Relaxed structures from a DFT study of an N dangling bond (backed by two Si) near the interface of Si3N4 on Si(001)

They can include metastable forms and reference structures, such as a clean host or a free molecule. Learned potentials proposed many of the starting structures, and made any amorphous part.

A reaction's end (H18N72Si163, charge +1, net moment 1 μB), relaxed in r2SCAN:
253
Lattice="11.5491 0 0 0 11.5491 0 0.5542 0.4135 28.1478" pbc="T T T"
N 6.864 3.533 0.031
Si 6.551 8.953 0.029
N 11.409 5.016 0.114
N 6.559 10.643 0.124
H 0.092 5.993 0.256
N 4.036 3.92 0.474
N 4.155 0.219 0.576
Si 9.714 0.45 0.795
Si 9.918 4.555 0.975
Si 9.707 8.471 0.962
Si 2.479 3.445 1.144
Si 5.641 3.796 1.213
Si 2.548 11.516 1.235
Si 2.811 7.722 1.324
Si 5.646 11.414 1.408
Si 5.208 7.834 1.538
Si 9.961 2.364 2.228
Si 2.126 5.661 2.346
Si 9.764 6.392 2.382
Si 5.884 5.81 2.503
Si 9.629 10.194 2.497
Si 5.996 1.916 2.578
Si 2.161 9.63 2.58
Si 2.267 1.8 2.715
Si 5.716 9.672 2.928
Si 8.036 2.16 3.731
Si 0.184 6.05 3.696
Si 0.202 2.144 3.79
Si 7.871 6.05 3.77
Si 0.097 9.882 3.767
Si 3.97 5.769 3.885
Si 7.818 9.853 3.958
Si 4.151 1.929 4.054
Si 3.84 9.737 4.217
Si 0.184 4.109 5.114
Si 7.932 4.081 5.12
Si 0.168 7.924 5.144
Si 0.166 0.222 5.198
Si 7.898 0.272 5.233
Si 7.856 7.886 5.244
Si 4.052 3.926 5.302
Si 3.961 7.696 5.316
Si 4.013 0.118 5.494
Si 9.833 4.059 6.519
Si 9.814 0.18 6.604
Si 2.07 4.032 6.559
Si 6.027 4.032 6.56
Si 5.937 7.841 6.601
Si 2.028 7.852 6.606
Si 9.812 7.862 6.553
Si 2.02 0.202 6.682
Si 6.018 0.186 6.686
Si 9.822 2.151 7.92
Si 9.821 5.951 7.936
Si 5.985 2.146 7.978
Si 2.052 2.151 7.976
Si 2.068 5.935 7.951
Si 5.975 5.931 7.958
Si 2.081 9.771 7.969
Si 5.982 9.757 7.976
Si 9.817 9.772 7.954
Si 7.917 2.149 9.314
Si 11.706 2.148 9.338
Si 4.018 2.156 9.288
Si 11.726 5.94 9.329
Si 4.018 5.961 9.281
Si 7.897 5.95 9.309
Si 7.895 9.741 9.339
Si 11.731 9.748 9.346
Si 4.03 9.776 9.303
Si 4.028 0.188 10.587
Si 7.901 0.184 10.602
Si 11.739 0.178 10.619
Si 4.011 4.07 10.67
Si 7.891 4.065 10.708
Si 11.751 4.06 10.72
Si 4.027 7.849 10.693
Si 7.887 7.821 10.734
Si 11.752 7.825 10.739
Si 5.956 0.227 11.919
Si 2.123 0.211 11.957
Si 5.923 4.085 12.034
Si 9.818 11.676 11.952
Si 2.135 4.089 12.095
Si 9.832 4.056 12.052
Si 2.14 7.837 12.123
Si 5.931 7.828 12.092
Si 9.819 7.787 12.091
Si 2.163 2.112 13.347
Si 5.889 2.13 13.31
Si 9.833 2.062 13.253
Si 9.821 9.765 13.335
Si 2.097 9.862 13.33
Si 5.972 9.868 13.267
Si 5.896 5.914 13.549
Si 9.868 5.897 13.538
Si 2.18 5.941 13.605
Si 7.874 2.027 14.507
Si 11.749 2.027 14.593
Si 7.871 9.771 14.643
Si 4.062 10.034 14.595
Si 11.728 9.787 14.706
Si 4.034 2.216 14.796
Si 7.875 5.769 14.828
Si 11.798 5.917 14.979
Si 4.063 5.935 15.142
Si 8.036 7.803 15.946
Si 7.883 11.738 15.907
Si 4.133 8.241 16.008
Si 11.661 11.729 16.019
Si 4.025 0.302 16.13
Si 7.891 3.732 16.071
Si 11.738 3.791 16.1
Si 0.336 7.98 16.22
Si 4.009 3.825 16.589
H 6.912 7.818 16.982
H 9.649 9.795 17.083
Si 9.706 0.688 17.284
Si 9.816 3.164 17.289
Si 9.831 8.32 17.306
Si 2.35 8.659 17.428
Si 2.005 11.783 17.42
Si 6.06 11.776 17.365
Si 6.183 3.263 17.647
Si 1.819 3.31 17.75
Si 5.617 8.671 17.768
N 6.154 10.241 18.187
N 2.113 10.24 18.273
N 6.293 1.6 18.438
N 1.632 1.637 18.488
N 2.713 7.4 18.561
N 9.815 4.008 18.869
N 6.662 4.353 18.938
N 1.344 4.517 18.95
H 11.534 7.175 18.947
H 6.86 10.193 18.934
N 5.595 7.609 18.994
N 4.024 5.134 19.442
N 11.13 9.886 19.427
Si 9.927 11.151 19.399
Si 4.196 6.884 19.463
Si 1.32 7.318 19.565
Si 9.821 8.71 19.62
Si 8.228 4.091 19.667
Si 11.338 4.247 19.769
Si 1.24 10.139 19.809
Si 0.781 1.363 20.061
N 8.745 10.073 20.108
N 10.665 0.867 20.222
Si 6.419 1.716 20.211
Si 5.386 4.348 20.182
Si 2.485 4.905 20.27
H 10.043 1.646 20.411
N 7.837 2.629 20.602
N 1.609 8.722 20.574
N 5.115 2.739 20.695
N 0.501 2.918 20.665
N 1.708 6.315 20.839
N 1.584 11.529 20.817
H 6.162 8.712 20.94
H 3.97 10.17 20.902
N 9.308 7.763 20.987
N 8.397 5.053 21.087
N 10.948 5.059 21.278
N 4.109 7.154 21.25
N 5.984 0.575 21.486
H 6.473 5.867 21.588
Si 2.539 7.698 21.562
Si 8.34 9.215 21.594
N 5.79 5.123 21.679
Si 9.595 6.15 21.683
N 6.617 9.227 21.704
N 3.089 4.369 21.823
N 3.986 10.393 21.897
Si 8.298 3.594 21.988
Si 4.881 1.812 22.14
Si 11.244 3.482 22.05
Si 4.279 5.697 22.232
Si 2.655 11.473 22.237
Si 5.7 10.576 22.27
N 3.169 1.576 22.357
N 9.779 2.77 22.381
H 11.595 8.759 22.504
Si 2.499 3.104 22.838
H 11.024 11.563 22.802
N 11.3 7.97 23.068
N 2.386 8.08 23.142
N 0.814 3.035 23.226
N 8.954 9.537 23.229
N 9.277 6.419 23.417
N 7.988 3.808 23.705
N 5.434 2.033 23.809
Si 9.806 8.082 23.831
N 2.094 10.841 23.818
N 10.886 11.519 23.812
N 8.216 0.941 23.853
Si 9.097 2.412 23.9
N 4.206 5.937 23.938
Si 1.09 7.428 23.963
N 6.049 10.819 23.989
N 1.344 5.784 24.113
H 4.429 7.926 24.233
Si 9.221 11.078 24.17
Si 2.66 9.248 24.329
Si 6.581 0.88 24.431
N 3.07 3.519 24.384
H 0.578 5.263 24.527
Si 8.379 5.327 24.471
N 4.293 8.817 24.704
Si 11.974 2.737 24.846
Si 2.814 5.194 24.756
Si 0.791 11.535 24.776
N 7.032 6.299 24.893
Si 5.486 5.632 25.027
N 10.265 2.506 25.077
Si 4.462 2.791 25.065
Si 5.552 9.771 25.274
N 1.401 8.431 25.355
N 1.282 1.479 25.543
N 10.088 8.391 25.56
N 5.237 4.127 25.8
N 11.935 4.071 25.921
N 8.807 10.836 25.853
N 9.107 4.891 26.009
N 6.575 1.006 26.182
Si 10.29 3.721 26.248
N 11.873 10.713 26.153
N 3.921 1.724 26.316
N 6.98 8.838 26.287
Si 11.652 9.034 26.267
Si 6.761 7.072 26.448
Si 8.814 9.224 26.351
N 2.808 5.324 26.5
N 4.757 10.573 26.526
N 5.189 6.508 26.588
Si 2.303 1.709 26.937
Si 5.037 0.63 26.994
H 4.028 10.037 26.977
Si 8.001 11.937 27.019
Si 4.439 5.05 27.076
Si 1.413 4.563 27.168
H 10.216 3.267 27.639
Si 8.579 5.09 27.674
N 7.785 6.587 27.699
Si 11.998 11.068 27.826
N 9.033 1.319 27.908
N 2.053 3.168 27.949
H 2.976 8.318 28.044
N 11.6 9.244 28.038
N 2.034 11.877 28.001
H 7.749 2.977 28.109
H 8.383 7.316 28.075
N 8.837 9.007 28.067

A reaction's end (H18N72Si163, charge +1, net moment 1 μB), relaxed in r2SCAN:
253
Lattice="11.5491 0 0 0 11.5491 0 0.5542 0.4135 28.1478" pbc="T T T"
N 6.867 3.531 0.031
Si 6.565 8.95 0.034
N 11.413 5.019 0.103
N 6.569 10.64 0.128
H 0.102 5.992 0.259
N 4.041 3.929 0.467
N 4.162 0.219 0.575
Si 9.723 0.449 0.795
Si 9.927 4.552 0.973
Si 9.721 8.466 0.961
Si 2.484 3.452 1.141
Si 5.644 3.797 1.212
Si 2.554 11.519 1.235
Si 2.816 7.726 1.325
Si 5.652 11.413 1.411
Si 5.214 7.835 1.541
Si 9.966 2.364 2.226
Si 2.128 5.664 2.346
Si 9.769 6.388 2.379
Si 5.885 5.809 2.507
Si 9.633 10.194 2.491
Si 5.995 1.917 2.58
Si 2.163 9.634 2.58
Si 2.269 1.805 2.711
Si 5.717 9.673 2.932
Si 8.036 2.161 3.73
Si 0.185 6.051 3.699
Si 0.203 2.146 3.791
Si 7.873 6.05 3.771
Si 0.098 9.883 3.769
Si 3.968 5.77 3.889
Si 7.821 9.851 3.956
Si 4.149 1.93 4.057
Si 3.838 9.738 4.221
Si 0.18 4.109 5.117
Si 7.928 4.08 5.121
Si 0.164 7.924 5.146
Si 0.163 0.223 5.2
Si 7.894 0.271 5.233
Si 7.852 7.885 5.245
Si 4.046 3.926 5.307
Si 3.953 7.697 5.321
Si 4.005 0.121 5.5
Si 9.827 4.059 6.521
Si 9.807 0.18 6.605
Si 2.063 4.031 6.567
Si 6.021 4.031 6.564
Si 5.931 7.84 6.603
Si 2.02 7.851 6.613
Si 9.806 7.861 6.556
Si 2.01 0.204 6.691
Si 6.012 0.186 6.688
Si 9.809 2.151 7.922
Si 9.809 5.951 7.94
Si 5.974 2.146 7.984
Si 2.036 2.153 7.99
Si 2.054 5.934 7.961
Si 5.964 5.93 7.963
Si 2.067 9.771 7.977
Si 5.971 9.757 7.978
Si 9.805 9.771 7.955
Si 4.006 2.156 9.296
Si 7.907 2.151 9.319
Si 11.708 5.937 9.338
Si 4.006 5.96 9.287
Si 7.886 5.95 9.315
Si 7.883 9.74 9.342
Si 4.018 9.774 9.307
Si 11.683 2.152 9.351
Si 11.713 9.746 9.353
Si 4.014 0.185 10.594
Si 7.888 0.184 10.604
Si 11.716 0.178 10.626
Si 3.994 4.071 10.679
Si 7.876 4.065 10.715
Si 11.714 4.063 10.741
Si 4.012 7.848 10.699
Si 7.87 7.821 10.74
Si 11.727 7.822 10.747
Si 5.946 0.223 11.922
Si 2.102 0.205 11.957
Si 5.91 4.088 12.042
Si 9.797 11.673 11.966
Si 2.108 4.083 12.095
Si 9.794 4.075 12.091
Si 2.118 7.832 12.122
Si 5.915 7.829 12.099
Si 9.795 7.785 12.108
Si 2.144 2.105 13.348
Si 5.878 2.127 13.309
Si 9.804 2.061 13.264
Si 2.072 9.857 13.329
Si 5.975 9.868 13.274
Si 9.796 9.761 13.352
Si 2.139 5.933 13.6
Si 5.879 5.914 13.558
Si 9.8 5.92 13.592
Si 7.848 2.022 14.528
Si 11.728 2.025 14.593
Si 4.045 10.02 14.574
Si 7.86 9.738 14.675
Si 11.708 9.778 14.715
Si 4.022 2.196 14.79
Si 7.807 5.847 14.919
Si 11.763 5.926 14.987
Si 4.024 5.925 15.115
Si 7.853 11.719 15.918
Si 4.122 8.217 15.973
Si 11.638 11.727 16.017
Si 4.015 0.281 16.121
Si 7.87 3.744 16.075
Si 11.72 3.793 16.094
Si 7.774 7.867 16.144
Si 11.839 7.979 16.245
Si 3.999 3.808 16.572
H 9.608 9.79 17.128
Si 9.683 0.68 17.286
Si 9.801 3.156 17.281
Si 9.741 8.302 17.31
Si 2.362 8.679 17.399
Si 6.03 11.702 17.39
Si 1.993 11.788 17.402
Si 5.908 8.529 17.467
Si 6.178 3.219 17.644
Si 1.812 3.31 17.733
N 6.073 10.133 18.177
N 2.108 10.247 18.256
N 1.628 1.64 18.477
N 6.285 1.55 18.452
N 2.775 7.434 18.549
N 5.661 7.378 18.742
H 6.391 6.674 18.813
N 9.814 3.998 18.869
N 6.658 4.335 18.942
N 1.345 4.527 18.937
H 11.589 7.181 18.901
H 6.787 10.095 18.916
N 4.027 5.098 19.434
Si 4.185 6.832 19.41
N 11.133 9.89 19.441
Si 9.928 11.154 19.406
Si 1.359 7.331 19.544
Si 9.823 8.713 19.617
Si 8.235 4.067 19.668
Si 11.34 4.249 19.757
Si 1.246 10.148 19.795
Si 0.787 1.367 20.052
N 8.75 10.077 20.124
N 10.673 0.872 20.223
Si 6.427 1.684 20.216
Si 5.379 4.301 20.187
Si 2.48 4.891 20.265
H 10.052 1.653 20.406
N 7.837 2.617 20.608
N 1.638 8.732 20.552
N 5.115 2.703 20.696
N 0.515 2.926 20.656
N 1.754 6.331 20.82
N 1.597 11.535 20.807
H 4.01 10.245 20.872
N 9.302 7.759 20.985
N 8.402 5.046 21.083
H 6.128 8.649 21.052
N 4.166 7.173 21.185
N 10.961 5.066 21.267
N 6.002 0.559 21.502
Si 2.588 7.725 21.532
H 6.528 5.793 21.604
Si 8.353 9.213 21.601
N 5.791 5.101 21.665
Si 9.604 6.148 21.68
N 6.628 9.214 21.738
N 3.101 4.372 21.813
N 3.996 10.392 21.883
Si 11.258 3.486 22.044
Si 8.308 3.586 21.991
Si 4.894 1.793 22.152
Si 4.295 5.702 22.213
Si 2.662 11.471 22.229
Si 5.708 10.569 22.29
N 3.18 1.573 22.361
N 9.793 2.774 22.378
H 11.603 8.764 22.488
Si 2.513 3.104 22.835
H 11.036 11.564 22.8
N 11.316 7.969 23.048
N 2.421 8.075 23.118
N 0.829 3.038 23.217
N 8.973 9.536 23.232
N 9.296 6.413 23.416
N 7.999 3.805 23.704
N 5.449 2.03 23.813
Si 9.826 8.08 23.828
N 2.107 10.836 23.807
N 10.901 11.52 23.81
N 8.23 0.94 23.855
Si 9.113 2.41 23.899
N 4.226 5.943 23.918
Si 1.112 7.425 23.932
N 6.059 10.82 24.001
N 1.364 5.783 24.09
H 4.445 7.921 24.241
Si 9.237 11.077 24.174
Si 2.677 9.244 24.318
Si 6.596 0.879 24.439
N 3.088 3.524 24.376
H 0.599 5.268 24.516
Si 8.396 5.324 24.473
Si 2.831 5.198 24.744
N 4.309 8.819 24.696
Si 11.99 2.739 24.839
Si 0.808 11.535 24.772
N 7.048 6.298 24.887
Si 5.501 5.635 25.019
N 10.282 2.507 25.073
Si 4.474 2.792 25.065
N 1.414 8.427 25.328
Si 5.565 9.768 25.285
N 1.299 1.481 25.534
N 10.105 8.391 25.554
N 5.247 4.133 25.793
N 11.95 4.079 25.905
N 8.821 10.835 25.855
N 9.117 4.885 26.01
N 11.897 10.708 26.147
N 6.587 1.004 26.187
Si 10.308 3.722 26.246
N 3.933 1.726 26.314
N 6.992 8.838 26.284
Si 11.671 9.029 26.258
Si 6.774 7.072 26.444
Si 8.829 9.222 26.35
N 2.819 5.332 26.487
N 4.763 10.572 26.529
N 5.199 6.514 26.574
Si 2.314 1.712 26.935
Si 5.046 0.63 26.997
H 4.042 10.034 26.989
Si 8.012 11.935 27.026
Si 4.447 5.056 27.069
Si 1.423 4.57 27.158
H 10.252 3.264 27.636
Si 8.587 5.085 27.676
N 7.794 6.583 27.694
Si 12.009 11.066 27.823
N 9.045 1.323 27.904
N 2.063 3.175 27.939
H 2.987 8.321 28.043
N 11.612 9.239 28.03
N 2.043 11.88 27.997
H 7.753 2.975 28.114
H 8.392 7.312 28.074
N 8.849 9.001 28.063

A reaction's end (H18N72Si163, charge +1, net moment 1 μB), relaxed in r2SCAN:
253
Lattice="11.5491 0 0 0 11.5491 0 0.5542 0.4135 28.1478" pbc="T T T"
N 6.868 3.531 0.036
Si 6.561 8.951 0.031
N 11.415 5.017 0.11
N 6.567 10.641 0.13
H 0.094 5.994 0.253
N 4.039 3.925 0.47
N 4.159 0.218 0.576
Si 9.721 0.448 0.797
Si 9.926 4.55 0.973
Si 9.717 8.468 0.961
Si 2.482 3.449 1.141
Si 5.642 3.796 1.213
Si 2.551 11.518 1.235
Si 2.81 7.723 1.324
Si 5.648 11.411 1.41
Si 5.207 7.834 1.536
Si 9.962 2.362 2.229
Si 2.123 5.662 2.345
Si 9.765 6.388 2.381
Si 5.879 5.809 2.505
Si 9.629 10.191 2.497
Si 5.991 1.915 2.58
Si 2.158 9.631 2.58
Si 2.265 1.803 2.713
Si 5.71 9.67 2.93
Si 8.031 2.159 3.73
Si 0.181 6.048 3.698
Si 0.2 2.142 3.792
Si 7.867 6.049 3.768
Si 0.094 9.88 3.77
Si 3.963 5.769 3.887
Si 7.813 9.85 3.956
Si 4.145 1.928 4.057
Si 3.833 9.737 4.221
Si 0.174 4.107 5.117
Si 7.919 4.08 5.117
Si 0.159 7.921 5.146
Si 0.158 0.221 5.201
Si 7.886 0.269 5.231
Si 7.846 7.883 5.244
Si 4.04 3.925 5.305
Si 3.948 7.694 5.319
Si 3.999 0.118 5.499
Si 9.817 4.058 6.516
Si 9.799 0.177 6.603
Si 2.057 4.028 6.566
Si 6.014 4.029 6.562
Si 2.015 7.849 6.611
Si 5.925 7.838 6.602
Si 9.8 7.858 6.554
Si 2.005 0.202 6.691
Si 6.006 0.183 6.688
Si 9.795 2.15 7.913
Si 9.801 5.946 7.937
Si 5.968 2.144 7.981
Si 2.029 2.151 7.99
Si 2.048 5.931 7.958
Si 5.958 5.928 7.961
Si 2.061 9.768 7.976
Si 5.965 9.754 7.977
Si 9.796 9.768 7.952
Si 7.897 2.146 9.319
Si 4.002 2.153 9.295
Si 11.667 2.154 9.339
Si 7.878 5.946 9.314
Si 11.701 5.934 9.333
Si 4 5.956 9.285
Si 7.876 9.736 9.342
Si 11.705 9.744 9.348
Si 4.012 9.772 9.305
Si 4.01 0.182 10.592
Si 7.878 0.179 10.605
Si 11.694 0.181 10.61
Si 3.992 4.068 10.678
Si 7.871 4.061 10.715
Si 11.703 4.059 10.735
Si 4.005 7.845 10.695
Si 7.863 7.816 10.74
Si 11.712 7.818 10.741
Si 2.081 0.221 11.93
Si 5.939 0.214 11.929
Si 5.908 4.08 12.044
Si 9.787 11.67 11.966
Si 2.1 4.065 12.083
Si 9.788 4.077 12.091
Si 2.105 7.829 12.109
Si 5.906 7.822 12.097
Si 9.786 7.783 12.111
Si 5.877 2.119 13.314
Si 9.81 2.062 13.258
Si 2.023 9.872 13.286
Si 5.963 9.854 13.283
Si 2.146 2.096 13.353
Si 9.774 9.758 13.356
Si 2.112 5.917 13.575
Si 5.882 5.91 13.559
Si 9.788 5.922 13.599
Si 7.857 2.032 14.518
Si 3.992 10.049 14.519
Si 11.729 2.023 14.594
Si 7.846 9.735 14.696
Si 11.691 9.78 14.712
Si 4.028 2.169 14.803
Si 7.8 5.844 14.944
Si 11.755 5.916 14.986
Si 4.002 5.848 15.081
Si 3.882 8.157 15.793
Si 7.873 11.734 15.906
Si 11.644 11.726 16.02
Si 4.032 0.248 16.146
Si 7.876 3.739 16.079
Si 11.727 3.787 16.1
Si 7.832 7.867 16.176
Si 11.852 7.975 16.235
H 5.204 8.593 16.486
Si 4 3.783 16.592
H 9.642 9.795 17.122
Si 9.693 0.683 17.292
Si 9.808 3.16 17.29
Si 9.789 8.311 17.323
Si 2.34 8.663 17.433
Si 6.085 11.712 17.402
Si 1.997 11.782 17.408
Si 6.19 3.224 17.652
Si 1.815 3.306 17.745
Si 6.228 8.525 17.79
N 2.113 10.241 18.261
N 6.251 10.199 18.258
N 6.296 1.563 18.45
N 1.631 1.633 18.48
N 2.767 7.415 18.55
N 9.824 4.003 18.87
N 6.672 4.32 18.936
N 1.356 4.522 18.944
H 11.586 7.185 18.922
N 5.675 7.469 18.871
H 6.888 10.272 19.064
N 4.04 5.126 19.433
Si 4.252 6.877 19.421
N 11.144 9.892 19.445
Si 9.937 11.153 19.412
Si 1.365 7.324 19.554
Si 9.842 8.711 19.633
Si 8.239 4.079 19.668
Si 11.35 4.25 19.765
Si 1.255 10.144 19.809
Si 0.791 1.365 20.06
N 8.764 10.075 20.133
N 10.677 0.872 20.227
Si 6.433 1.705 20.219
Si 5.397 4.334 20.175
Si 2.505 4.907 20.261
H 10.055 1.652 20.412
N 7.851 2.619 20.609
N 1.647 8.728 20.562
N 5.127 2.728 20.697
N 0.516 2.922 20.661
N 1.745 6.324 20.831
N 1.602 11.534 20.813
H 3.996 10.197 20.893
N 9.318 7.761 20.997
H 6.153 8.674 21.004
N 8.411 5.048 21.085
N 4.158 7.166 21.216
N 10.966 5.064 21.274
N 6.001 0.57 21.497
Si 2.585 7.71 21.545
H 6.501 5.848 21.574
Si 8.356 9.21 21.608
N 5.809 5.113 21.669
Si 9.608 6.146 21.684
N 6.631 9.222 21.724
N 3.108 4.373 21.815
N 4 10.394 21.895
Si 11.26 3.485 22.047
Si 8.311 3.59 21.991
Si 4.896 1.809 22.145
Si 4.304 5.702 22.217
Si 2.669 11.475 22.235
Si 5.713 10.575 22.282
N 3.183 1.578 22.359
N 9.795 2.774 22.384
H 11.605 8.763 22.498
Si 2.515 3.109 22.833
H 11.034 11.564 22.803
N 11.316 7.972 23.061
N 2.413 8.079 23.128
N 0.83 3.038 23.221
N 8.97 9.534 23.24
N 9.297 6.413 23.421
N 8 3.805 23.707
N 5.449 2.034 23.813
Si 9.825 8.078 23.834
N 2.108 10.84 23.814
N 10.899 11.519 23.813
N 8.23 0.94 23.857
Si 9.112 2.412 23.901
N 4.226 5.94 23.925
Si 1.111 7.427 23.945
N 6.062 10.821 23.998
N 1.362 5.784 24.099
H 4.445 7.924 24.236
Si 9.235 11.078 24.177
Si 2.677 9.246 24.321
Si 6.595 0.881 24.436
N 3.086 3.523 24.379
H 0.596 5.267 24.517
Si 8.394 5.324 24.474
Si 2.832 5.198 24.746
N 4.309 8.818 24.701
Si 11.989 2.739 24.841
Si 0.806 11.535 24.774
N 7.048 6.298 24.892
Si 5.501 5.634 25.022
N 10.28 2.505 25.077
Si 4.474 2.793 25.065
N 1.416 8.43 25.341
Si 5.565 9.77 25.28
N 1.296 1.481 25.539
N 10.104 8.389 25.562
N 5.248 4.131 25.798
N 11.947 4.077 25.912
N 8.821 10.836 25.859
N 9.116 4.885 26.012
N 6.586 1.005 26.187
Si 10.306 3.721 26.248
N 11.892 10.71 26.15
N 3.932 1.726 26.315
N 6.992 8.838 26.288
Si 11.669 9.031 26.263
Si 6.773 7.071 26.447
Si 8.828 9.222 26.353
N 2.819 5.329 26.492
N 4.766 10.573 26.529
N 5.2 6.511 26.582
Si 2.313 1.712 26.935
Si 5.045 0.63 26.996
H 4.036 10.037 26.98
Si 8.01 11.936 27.025
Si 4.447 5.054 27.071
Si 1.423 4.569 27.16
H 10.243 3.265 27.639
Si 8.585 5.085 27.676
N 7.793 6.584 27.7
Si 12.007 11.067 27.824
N 9.04 1.321 27.911
N 2.06 3.173 27.942
H 2.975 8.317 28.044
N 11.61 9.242 28.035
N 2.04 11.88 27.999
H 7.752 2.975 28.114
H 8.393 7.312 28.075
N 8.846 9.003 28.067
